Relaxed structures: Fm-3m SrF2(111) on R3m InSe(0001)

7 cells of SrF2(111) on 7 of InSe(0001), with [3-2-1] along [41-50]; the film is strained by −1.5% and −1.5% in the plane and +1.4% along its normal. The learned potential PET-MAD placed the film on the substrate, for up to three pairs of terminations. DFT then relaxed up to 6 Å on each side of the interface, with the rest of the substrate held and the rest of the film rigid, and the same atoms of each slab alone.

The interface (84 F, 42 In, 42 Se and 42 Sr atoms), relaxed in r2SCAN+rVV10:
210
Lattice="-2.011 10.4495 0 -8.044 -6.9663 0 0 0 57.6" pbc="T T F"
Se -8.039 -6.96 6.99
Se -6.028 -3.477 6.99
Se -8.039 0.006 6.99
Se -4.017 0.006 6.99
Se -6.028 3.489 6.99
Se -2.006 3.489 6.99
Se -4.017 6.972 6.99
In -8.039 -4.638 8.264
In -6.028 -1.155 8.264
In -2.006 -1.155 8.264
In -8.039 2.328 8.264
In -4.017 2.328 8.264
In -6.028 5.812 8.264
In -2.006 5.812 8.264
In -8.044 -4.644 11.059
In -6.033 -1.161 11.059
In -2.011 -1.161 11.059
In -8.044 2.322 11.059
In -4.022 2.322 11.059
In -6.033 5.805 11.059
In -2.011 5.805 11.059
Se -6.033 -3.483 12.329
Se -8.044 0 12.329
Se -4.022 0 12.329
Se 0 0 12.329
Se -6.033 3.483 12.329
Se -2.011 3.483 12.329
Se -4.022 6.966 12.329
Se -8.044 -4.644 15.434
Se -6.033 -1.161 15.434
Se -2.011 -1.161 15.434
Se -8.044 2.322 15.434
Se -4.022 2.322 15.434
Se -6.033 5.805 15.434
Se -2.011 5.805 15.434
In -8.044 -2.322 16.703
In -4.022 -2.322 16.703
In -6.033 1.161 16.703
In -2.011 1.161 16.703
In -8.044 4.644 16.703
In -4.022 4.644 16.703
In -2.011 8.127 16.703
In -8.044 -2.322 19.491
In -4.022 -2.322 19.491
In -6.033 1.161 19.491
In -2.011 1.161 19.491
In -8.044 4.644 19.491
In -4.022 4.644 19.491
In -2.011 8.127 19.491
Se -8.044 -4.644 20.762
Se -6.033 -1.161 20.762
Se -2.011 -1.161 20.762
Se -8.044 2.322 20.762
Se -4.022 2.322 20.762
Se -6.033 5.805 20.762
Se -2.011 5.805 20.762
Se -8.044 -2.322 23.866
Se -4.022 -2.322 23.866
Se -6.033 1.161 23.866
Se -2.011 1.161 23.866
Se -8.044 4.644 23.866
Se -4.022 4.644 23.866
Se -2.011 8.127 23.866
In -6.038 -3.483 25.133
In -8.043 0.002 25.137
In -4.022 0.006 25.128
In -10.053 3.481 25.137
In -6.035 3.483 25.139
In -2.012 3.483 25.143
In -4.019 6.963 25.131
In -6.055 -3.496 27.922
In -8.04 -0.005 27.927
In -4.017 0.017 27.918
In -6.048 3.474 27.926
In -2.014 3.475 27.945
In -4.01 6.945 27.921
In -2.008 10.432 27.927
Se -4.023 -2.323 29.142
Se -8.052 -2.309 29.202
Se -1.989 1.143 29.199
Se -6.031 1.159 29.205
Se -8.056 4.638 29.204
Se -4.046 4.621 29.201
Se -2.006 8.108 29.203
F -7.779 -3.9 32.031
F -7.231 0.101 32.03
F -3.516 1.605 32.03
F -6.624 4.081 32.035
F -2.886 5.612 32.035
F -2.335 9.585 32.037
F -4.056 -2.38 32.163
Sr -5.495 -4.22 32.901
Sr -8.647 -1.724 32.861
Sr -4.935 -0.214 32.899
Sr -1.199 1.273 32.86
Sr -8.08 2.266 32.874
Sr -4.338 3.769 32.863
Sr -3.759 7.749 32.901
F -2.047 3.427 33.735
F -6.374 -2.054 33.756
F -2.622 -0.533 33.757
F -5.786 1.939 33.752
F -8.947 4.413 33.752
F -5.19 5.901 33.758
F -1.461 7.409 33.752
F -5.493 -4.206 35.381
F -8.658 -1.717 35.373
F -4.925 -0.222 35.382
F -1.186 1.276 35.374
F -8.08 2.266 35.375
F -4.341 3.755 35.375
F -3.768 7.743 35.384
Sr -6.361 -2.047 36.245
Sr -2.623 -0.549 36.245
Sr -5.783 1.94 36.242
Sr -2.048 3.427 36.238
Sr -8.948 4.42 36.242
Sr -5.205 5.913 36.245
Sr -1.47 7.406 36.242
F -7.794 -3.871 37.107
F -4.059 -2.378 37.107
F -7.22 0.11 37.107
F -3.485 1.603 37.107
F -6.645 4.091 37.107
F -2.91 5.583 37.107
F -2.336 9.564 37.107
F -6.357 -2.045 38.765
F -2.622 -0.552 38.765
F -5.782 1.936 38.765
F -2.048 3.428 38.765
F -8.942 4.424 38.765
F -5.208 5.916 38.765
F -1.473 7.409 38.765
Sr -7.793 -3.87 39.627
Sr -4.059 -2.377 39.627
Sr -7.219 0.111 39.627
Sr -3.484 1.604 39.627
Sr -6.644 4.092 39.627
Sr -2.909 5.584 39.627
Sr -2.335 9.565 39.627
F -5.496 -4.203 40.489
F -8.656 -1.715 40.489
F -4.921 -0.222 40.489
F -1.187 1.271 40.489
F -8.082 2.266 40.489
F -4.347 3.759 40.489
F -3.772 7.74 40.489
F -7.793 -3.87 42.146
F -4.059 -2.377 42.146
F -7.219 0.111 42.146
F -3.484 1.604 42.146
F -6.644 4.092 42.146
F -2.909 5.585 42.146
F -2.335 9.565 42.146
Sr -5.495 -4.202 43.008
Sr -8.655 -1.714 43.008
Sr -4.92 -0.221 43.008
Sr -1.186 1.272 43.008
Sr -8.081 2.267 43.008
Sr -4.346 3.76 43.008
Sr -3.771 7.741 43.008
F -6.358 -2.046 43.87
F -2.623 -0.554 43.87
F -5.783 1.934 43.87
F -2.049 3.427 43.87
F -8.943 4.422 43.87
F -5.209 5.915 43.87
F -1.474 7.408 43.87
F -5.495 -4.201 45.528
F -8.655 -1.713 45.528
F -4.92 -0.221 45.528
F -1.186 1.272 45.528
F -8.081 2.267 45.528
F -4.346 3.76 45.528
F -3.771 7.741 45.528
Sr -6.358 -2.045 46.392
Sr -2.623 -0.552 46.392
Sr -5.784 1.935 46.392
Sr -2.049 3.428 46.392
Sr -8.944 4.423 46.392
Sr -5.209 5.916 46.392
Sr -1.474 7.409 46.392
F -7.793 -3.87 47.26
F -4.059 -2.377 47.26
F -7.219 0.111 47.26
F -3.484 1.603 47.26
F -6.644 4.091 47.26
F -2.91 5.584 47.26
F -2.335 9.565 47.26
F -6.354 -2.047 48.886
F -2.619 -0.554 48.886
F -5.78 1.934 48.886
F -2.045 3.426 48.886
F -8.94 4.421 48.886
F -5.205 5.914 48.886
F -1.47 7.407 48.886
Sr -7.792 -3.872 49.756
Sr -4.058 -2.379 49.756
Sr -7.218 0.109 49.756
Sr -3.483 1.601 49.756
Sr -6.643 4.089 49.756
Sr -2.909 5.582 49.756
Sr -2.334 9.563 49.756
F -5.493 -4.203 50.61
F -8.653 -1.715 50.61
F -4.918 -0.223 50.61
F -1.184 1.27 50.61
F -8.079 2.265 50.61
F -4.344 3.758 50.61
F -3.769 7.739 50.61

The strained slab of Fm-3m SrF2(111) alone (84 F and 42 Sr atoms), relaxed in r2SCAN+rVV10:
126
Lattice="-2.011 10.4495 0 -8.044 -6.9663 0 0 0 32" pbc="T T F"
F -7.791 -3.871 6.707
F -4.056 -2.378 6.707
F -7.216 0.11 6.707
F -3.481 1.603 6.707
F -6.641 4.091 6.707
F -2.907 5.583 6.707
F -2.332 9.564 6.707
Sr -5.494 -4.203 7.561
Sr -8.654 -1.715 7.561
Sr -4.92 -0.222 7.561
Sr -1.185 1.271 7.561
Sr -8.08 2.266 7.561
Sr -4.345 3.759 7.561
Sr -3.77 7.74 7.561
F -6.356 -2.047 8.433
F -2.621 -0.555 8.433
F -5.781 1.933 8.433
F -2.047 3.426 8.433
F -8.942 4.421 8.433
F -5.207 5.914 8.433
F -1.472 7.407 8.433
F -5.494 -4.203 10.057
F -8.654 -1.715 10.057
F -4.92 -0.222 10.057
F -1.185 1.271 10.057
F -8.08 2.266 10.057
F -4.345 3.759 10.057
F -3.77 7.739 10.057
Sr -6.358 -2.046 10.926
Sr -2.623 -0.554 10.926
Sr -5.783 1.935 10.926
Sr -2.048 3.427 10.926
Sr -8.943 4.423 10.926
Sr -5.209 5.915 10.926
Sr -1.474 7.408 10.926
F -7.794 -3.871 11.791
F -4.059 -2.378 11.791
F -7.22 0.11 11.791
F -3.485 1.603 11.791
F -6.645 4.091 11.791
F -2.91 5.583 11.791
F -2.336 9.564 11.791
F -6.357 -2.045 13.448
F -2.622 -0.552 13.448
F -5.782 1.936 13.448
F -2.048 3.428 13.448
F -8.942 4.424 13.448
F -5.208 5.916 13.448
F -1.473 7.409 13.448
Sr -7.793 -3.87 14.31
Sr -4.059 -2.377 14.31
Sr -7.219 0.111 14.31
Sr -3.484 1.604 14.31
Sr -6.644 4.092 14.31
Sr -2.909 5.584 14.31
Sr -2.335 9.565 14.31
F -5.496 -4.203 15.172
F -8.656 -1.715 15.172
F -4.921 -0.222 15.172
F -1.187 1.271 15.172
F -8.082 2.266 15.172
F -4.347 3.759 15.172
F -3.772 7.74 15.172
F -7.793 -3.87 16.83
F -4.059 -2.377 16.83
F -7.219 0.111 16.83
F -3.484 1.604 16.83
F -6.644 4.092 16.83
F -2.909 5.585 16.83
F -2.335 9.565 16.83
Sr -5.495 -4.202 17.692
Sr -8.655 -1.714 17.692
Sr -4.92 -0.221 17.692
Sr -1.186 1.272 17.692
Sr -8.081 2.267 17.692
Sr -4.346 3.76 17.692
Sr -3.771 7.741 17.692
F -6.358 -2.046 18.554
F -2.623 -0.554 18.554
F -5.783 1.934 18.554
F -2.049 3.427 18.554
F -8.943 4.422 18.554
F -5.209 5.915 18.554
F -1.474 7.408 18.554
F -5.495 -4.201 20.212
F -8.655 -1.713 20.212
F -4.92 -0.221 20.212
F -1.186 1.272 20.212
F -8.081 2.267 20.212
F -4.346 3.76 20.212
F -3.771 7.741 20.212
Sr -6.358 -2.045 21.076
Sr -2.623 -0.552 21.076
Sr -5.784 1.935 21.076
Sr -2.049 3.428 21.076
Sr -8.944 4.423 21.076
Sr -5.209 5.916 21.076
Sr -1.474 7.409 21.076
F -7.793 -3.87 21.944
F -4.059 -2.377 21.944
F -7.219 0.111 21.944
F -3.484 1.603 21.944
F -6.644 4.091 21.944
F -2.91 5.584 21.944
F -2.335 9.565 21.944
F -6.354 -2.047 23.57
F -2.619 -0.554 23.57
F -5.78 1.934 23.57
F -2.045 3.426 23.57
F -8.94 4.421 23.57
F -5.205 5.914 23.57
F -1.47 7.407 23.57
Sr -7.792 -3.872 24.439
Sr -4.058 -2.379 24.439
Sr -7.218 0.109 24.439
Sr -3.483 1.601 24.439
Sr -6.643 4.089 24.439
Sr -2.909 5.582 24.439
Sr -2.334 9.563 24.439
F -5.493 -4.203 25.293
F -8.653 -1.715 25.293
F -4.918 -0.223 25.293
F -1.184 1.27 25.293
F -8.079 2.265 25.293
F -4.344 3.758 25.293
F -3.769 7.739 25.293
